Relaxed structures from a DFT study of N2H4 adsorbed on Ir(111)

They can include metastable forms and reference structures, such as a clean host or a free molecule. Learned potentials proposed many of the starting structures, and made any amorphous part.

A slab (H4Ir96N2), relaxed in rev-vdW-DF2 with the first 64 atoms held:
102
Lattice="10.9144 0 0 -5.4572 9.4522 0 0 0 27.5" pbc="T T F"
Ir 1.364 0.788 6
Ir 4.093 0.788 6
Ir 6.822 0.788 6
Ir 9.55 0.788 6
Ir 0 3.151 6
Ir 2.729 3.151 6
Ir 5.457 3.151 6
Ir 8.186 3.151 6
Ir -1.364 5.514 6
Ir 1.364 5.514 6
Ir 4.093 5.514 6
Ir 6.822 5.514 6
Ir -2.729 7.877 6
Ir 0 7.877 6
Ir 2.729 7.877 6
Ir 5.457 7.877 6
Ir 0 0 8.228
Ir 2.729 0 8.228
Ir 5.457 0 8.228
Ir 8.186 0 8.228
Ir -1.364 2.363 8.228
Ir 1.364 2.363 8.228
Ir 4.093 2.363 8.228
Ir 6.822 2.363 8.228
Ir -2.729 4.726 8.228
Ir 0 4.726 8.228
Ir 2.729 4.726 8.228
Ir 5.457 4.726 8.228
Ir -4.093 7.089 8.228
Ir -1.364 7.089 8.228
Ir 1.364 7.089 8.228
Ir 4.093 7.089 8.228
Ir 0 1.575 10.456
Ir 2.729 1.575 10.456
Ir 5.457 1.575 10.456
Ir 8.186 1.575 10.456
Ir -1.364 3.938 10.456
Ir 1.364 3.938 10.456
Ir 4.093 3.938 10.456
Ir 6.822 3.938 10.456
Ir -2.729 6.301 10.456
Ir 0 6.301 10.456
Ir 2.729 6.301 10.456
Ir 5.457 6.301 10.456
Ir -4.093 8.665 10.456
Ir -1.364 8.665 10.456
Ir 1.364 8.665 10.456
Ir 4.093 8.665 10.456
Ir 1.364 0.788 12.684
Ir 4.093 0.788 12.684
Ir 6.822 0.788 12.684
Ir 9.55 0.788 12.684
Ir 0 3.151 12.684
Ir 2.729 3.151 12.684
Ir 5.457 3.151 12.684
Ir 8.186 3.151 12.684
Ir -1.364 5.514 12.684
Ir 1.364 5.514 12.684
Ir 4.093 5.514 12.684
Ir 6.822 5.514 12.684
Ir -2.729 7.877 12.684
Ir 0 7.877 12.684
Ir 2.729 7.877 12.684
Ir 5.457 7.877 12.684
Ir 0.008 0 14.898
Ir -1.355 2.363 14.901
Ir 1.37 2.369 14.92
Ir 4.093 2.363 14.901
Ir 6.825 2.36 14.901
Ir -2.723 4.725 14.899
Ir 0.014 4.718 14.926
Ir 2.723 4.716 14.923
Ir 5.459 4.724 14.899
Ir -4.088 7.087 14.903
Ir -1.36 7.085 14.899
Ir 1.368 7.082 14.9
Ir 4.096 7.083 14.898
Ir -2.725 9.451 14.898
Ir 0.005 9.451 14.901
Ir 2.733 9.45 14.902
Ir 2.755 1.55 17.081
Ir 0.001 1.556 17.081
Ir 5.47 1.568 17.085
Ir 8.198 1.567 17.083
Ir -1.374 3.928 17.083
Ir 4.129 3.928 17.083
Ir 6.834 3.932 17.083
Ir -2.717 6.295 17.084
Ir 0.003 6.314 17.083
Ir 2.75 6.312 17.077
Ir 5.47 6.295 17.083
Ir -4.08 8.658 17.083
Ir -1.352 8.657 17.083
Ir 1.378 8.659 17.083
Ir 4.108 8.659 17.085
Ir 1.377 3.934 17.179
N 1.378 3.901 19.32
H 1.921 3.077 19.608
H 0.408 3.732 19.616
H 2.828 5.192 19.757
H 1.329 5.838 19.768
N 1.867 5.021 20.093

A slab (H4Ir96N2), relaxed in rev-vdW-DF2 with the first 64 atoms held:
102
Lattice="10.9144 0 0 -5.4572 9.4522 0 0 0 27.5" pbc="T T F"
Ir 1.364 0.788 6
Ir 4.093 0.788 6
Ir 6.822 0.788 6
Ir 9.55 0.788 6
Ir 0 3.151 6
Ir 2.729 3.151 6
Ir 5.457 3.151 6
Ir 8.186 3.151 6
Ir -1.364 5.514 6
Ir 1.364 5.514 6
Ir 4.093 5.514 6
Ir 6.822 5.514 6
Ir -2.729 7.877 6
Ir 0 7.877 6
Ir 2.729 7.877 6
Ir 5.457 7.877 6
Ir 0 0 8.228
Ir 2.729 0 8.228
Ir 5.457 0 8.228
Ir 8.186 0 8.228
Ir -1.364 2.363 8.228
Ir 1.364 2.363 8.228
Ir 4.093 2.363 8.228
Ir 6.822 2.363 8.228
Ir -2.729 4.726 8.228
Ir 0 4.726 8.228
Ir 2.729 4.726 8.228
Ir 5.457 4.726 8.228
Ir -4.093 7.089 8.228
Ir -1.364 7.089 8.228
Ir 1.364 7.089 8.228
Ir 4.093 7.089 8.228
Ir 0 1.575 10.456
Ir 2.729 1.575 10.456
Ir 5.457 1.575 10.456
Ir 8.186 1.575 10.456
Ir -1.364 3.938 10.456
Ir 1.364 3.938 10.456
Ir 4.093 3.938 10.456
Ir 6.822 3.938 10.456
Ir -2.729 6.301 10.456
Ir 0 6.301 10.456
Ir 2.729 6.301 10.456
Ir 5.457 6.301 10.456
Ir -4.093 8.665 10.456
Ir -1.364 8.665 10.456
Ir 1.364 8.665 10.456
Ir 4.093 8.665 10.456
Ir 1.364 0.788 12.684
Ir 4.093 0.788 12.684
Ir 6.822 0.788 12.684
Ir 9.55 0.788 12.684
Ir 0 3.151 12.684
Ir 2.729 3.151 12.684
Ir 5.457 3.151 12.684
Ir 8.186 3.151 12.684
Ir -1.364 5.514 12.684
Ir 1.364 5.514 12.684
Ir 4.093 5.514 12.684
Ir 6.822 5.514 12.684
Ir -2.729 7.877 12.684
Ir 0 7.877 12.684
Ir 2.729 7.877 12.684
Ir 5.457 7.877 12.684
Ir 0.011 0.002 14.897
Ir 2.737 0 14.906
Ir -1.355 2.358 14.895
Ir 1.371 2.381 14.933
Ir 4.096 2.364 14.904
Ir 6.824 2.359 14.9
Ir -2.726 4.727 14.894
Ir -0.004 4.719 14.897
Ir 2.721 4.72 14.917
Ir 5.46 4.724 14.899
Ir -4.082 7.09 14.899
Ir -1.343 7.077 14.934
Ir 1.362 7.076 14.92
Ir 4.1 7.086 14.887
Ir 0.007 9.446 14.903
Ir 2.733 9.447 14.898
Ir 0.005 1.559 17.084
Ir 2.749 1.558 17.089
Ir 5.469 1.568 17.087
Ir 8.198 1.562 17.083
Ir -1.402 3.906 17.066
Ir 1.376 3.927 17.147
Ir 4.126 3.932 17.088
Ir 6.829 3.932 17.081
Ir -2.731 6.291 17.086
Ir 0.013 6.297 17.149
Ir 2.788 6.321 17.067
Ir 5.477 6.298 17.081
Ir -4.08 8.659 17.084
Ir -1.353 8.67 17.089
Ir 1.386 8.673 17.085
Ir 4.112 8.661 17.082
N 1.108 4.491 19.2
N 0.3 5.742 19.2
H 2.027 4.697 19.615
H -0.618 5.538 19.618
H 0.619 3.767 19.743
H 0.792 6.468 19.739

A slab (H4Ir96N2), relaxed in rev-vdW-DF2 with the first 64 atoms held:
102
Lattice="10.9144 0 0 -5.4572 9.4522 0 0 0 27.5" pbc="T T F"
Ir 1.364 0.788 6
Ir 4.093 0.788 6
Ir 6.822 0.788 6
Ir 9.55 0.788 6
Ir 0 3.151 6
Ir 2.729 3.151 6
Ir 5.457 3.151 6
Ir 8.186 3.151 6
Ir -1.364 5.514 6
Ir 1.364 5.514 6
Ir 4.093 5.514 6
Ir 6.822 5.514 6
Ir -2.729 7.877 6
Ir 0 7.877 6
Ir 2.729 7.877 6
Ir 5.457 7.877 6
Ir 0 0 8.228
Ir 2.729 0 8.228
Ir 5.457 0 8.228
Ir 8.186 0 8.228
Ir -1.364 2.363 8.228
Ir 1.364 2.363 8.228
Ir 4.093 2.363 8.228
Ir 6.822 2.363 8.228
Ir -2.729 4.726 8.228
Ir 0 4.726 8.228
Ir 2.729 4.726 8.228
Ir 5.457 4.726 8.228
Ir -4.093 7.089 8.228
Ir -1.364 7.089 8.228
Ir 1.364 7.089 8.228
Ir 4.093 7.089 8.228
Ir 0 1.575 10.456
Ir 2.729 1.575 10.456
Ir 5.457 1.575 10.456
Ir 8.186 1.575 10.456
Ir -1.364 3.938 10.456
Ir 1.364 3.938 10.456
Ir 4.093 3.938 10.456
Ir 6.822 3.938 10.456
Ir -2.729 6.301 10.456
Ir 0 6.301 10.456
Ir 2.729 6.301 10.456
Ir 5.457 6.301 10.456
Ir -4.093 8.665 10.456
Ir -1.364 8.665 10.456
Ir 1.364 8.665 10.456
Ir 4.093 8.665 10.456
Ir 1.364 0.788 12.684
Ir 4.093 0.788 12.684
Ir 6.822 0.788 12.684
Ir 9.55 0.788 12.684
Ir 0 3.151 12.684
Ir 2.729 3.151 12.684
Ir 5.457 3.151 12.684
Ir 8.186 3.151 12.684
Ir -1.364 5.514 12.684
Ir 1.364 5.514 12.684
Ir 4.093 5.514 12.684
Ir 6.822 5.514 12.684
Ir -2.729 7.877 12.684
Ir 0 7.877 12.684
Ir 2.729 7.877 12.684
Ir 5.457 7.877 12.684
Ir -1.36 2.361 14.901
Ir 1.369 2.36 14.901
Ir 4.1 2.362 14.897
Ir 6.825 2.362 14.898
Ir -2.729 4.726 14.902
Ir 0.004 4.723 14.902
Ir 2.737 4.725 14.901
Ir 5.462 4.735 14.926
Ir -1.363 7.087 14.899
Ir 1.37 7.087 14.9
Ir 4.108 7.081 14.924
Ir 6.819 7.082 14.921
Ir -5.452 9.444 14.9
Ir -2.724 9.446 14.898
Ir 2.733 9.447 14.901
Ir 0.004 9.45 14.903
Ir 0.013 1.57 17.083
Ir 2.742 1.568 17.085
Ir 5.469 1.569 17.083
Ir 8.198 1.568 17.083
Ir -1.353 3.932 17.085
Ir 1.375 3.93 17.083
Ir 4.093 3.916 17.081
Ir 6.846 3.912 17.082
Ir -2.698 6.293 17.083
Ir 0.009 6.295 17.083
Ir 2.718 6.293 17.079
Ir -4.076 8.678 17.08
Ir -1.353 8.658 17.083
Ir 1.374 8.659 17.085
Ir 4.098 8.68 17.085
Ir 5.466 6.294 17.179
N 5.503 6.295 19.319
H 6.081 5.498 19.613
H 6.004 7.144 19.609
H 3.785 5.398 19.767
H 3.707 7.029 19.765
N 4.283 6.239 20.095

A slab (H4Ir96N2), relaxed in rev-vdW-DF2 with the first 64 atoms held:
102
Lattice="10.9144 0 0 -5.4572 9.4522 0 0 0 27.5" pbc="T T F"
Ir 1.364 0.788 6
Ir 4.093 0.788 6
Ir 6.822 0.788 6
Ir 9.55 0.788 6
Ir 0 3.151 6
Ir 2.729 3.151 6
Ir 5.457 3.151 6
Ir 8.186 3.151 6
Ir -1.364 5.514 6
Ir 1.364 5.514 6
Ir 4.093 5.514 6
Ir 6.822 5.514 6
Ir -2.729 7.877 6
Ir 0 7.877 6
Ir 2.729 7.877 6
Ir 5.457 7.877 6
Ir 0 0 8.228
Ir 2.729 0 8.228
Ir 5.457 0 8.228
Ir 8.186 0 8.228
Ir -1.364 2.363 8.228
Ir 1.364 2.363 8.228
Ir 4.093 2.363 8.228
Ir 6.822 2.363 8.228
Ir -2.729 4.726 8.228
Ir 0 4.726 8.228
Ir 2.729 4.726 8.228
Ir 5.457 4.726 8.228
Ir -4.093 7.089 8.228
Ir -1.364 7.089 8.228
Ir 1.364 7.089 8.228
Ir 4.093 7.089 8.228
Ir 0 1.575 10.456
Ir 2.729 1.575 10.456
Ir 5.457 1.575 10.456
Ir 8.186 1.575 10.456
Ir -1.364 3.938 10.456
Ir 1.364 3.938 10.456
Ir 4.093 3.938 10.456
Ir 6.822 3.938 10.456
Ir -2.729 6.301 10.456
Ir 0 6.301 10.456
Ir 2.729 6.301 10.456
Ir 5.457 6.301 10.456
Ir -4.093 8.665 10.456
Ir -1.364 8.665 10.456
Ir 1.364 8.665 10.456
Ir 4.093 8.665 10.456
Ir 1.364 0.788 12.684
Ir 4.093 0.788 12.684
Ir 6.822 0.788 12.684
Ir 9.55 0.788 12.684
Ir 0 3.151 12.684
Ir 2.729 3.151 12.684
Ir 5.457 3.151 12.684
Ir 8.186 3.151 12.684
Ir -1.364 5.514 12.684
Ir 1.364 5.514 12.684
Ir 4.093 5.514 12.684
Ir 6.822 5.514 12.684
Ir -2.729 7.877 12.684
Ir 0 7.877 12.684
Ir 2.729 7.877 12.684
Ir 5.457 7.877 12.684
Ir 0.003 -0.001 14.899
Ir 8.193 -0.001 14.897
Ir -1.36 2.372 14.925
Ir 1.364 2.363 14.901
Ir 4.097 2.36 14.901
Ir 6.831 2.363 14.9
Ir -2.716 4.719 14.924
Ir -0.007 4.718 14.925
Ir 2.73 4.723 14.902
Ir 5.463 4.725 14.899
Ir -4.089 7.084 14.899
Ir -1.362 7.082 14.898
Ir 1.368 7.083 14.898
Ir 4.097 7.087 14.901
Ir -2.724 9.45 14.9
Ir 0.004 9.45 14.901
Ir 0.026 1.547 17.081
Ir 2.742 1.567 17.084
Ir 5.47 1.567 17.084
Ir 8.185 1.552 17.079
Ir 1.401 3.926 17.081
Ir 4.107 3.931 17.083
Ir 6.812 3.928 17.082
Ir -2.725 6.318 17.082
Ir 0.017 6.317 17.079
Ir 2.741 6.295 17.083
Ir 5.467 6.295 17.084
Ir -4.08 8.657 17.083
Ir -1.351 8.659 17.083
Ir 1.378 8.657 17.085
Ir 4.105 8.656 17.083
Ir -1.346 3.93 17.175
N -1.43 3.922 19.32
H -2.279 4.462 19.544
H 0.125 5.169 19.484
H -1.59 2.943 19.585
N -0.26 4.387 20.034
H -0.559 4.754 20.945
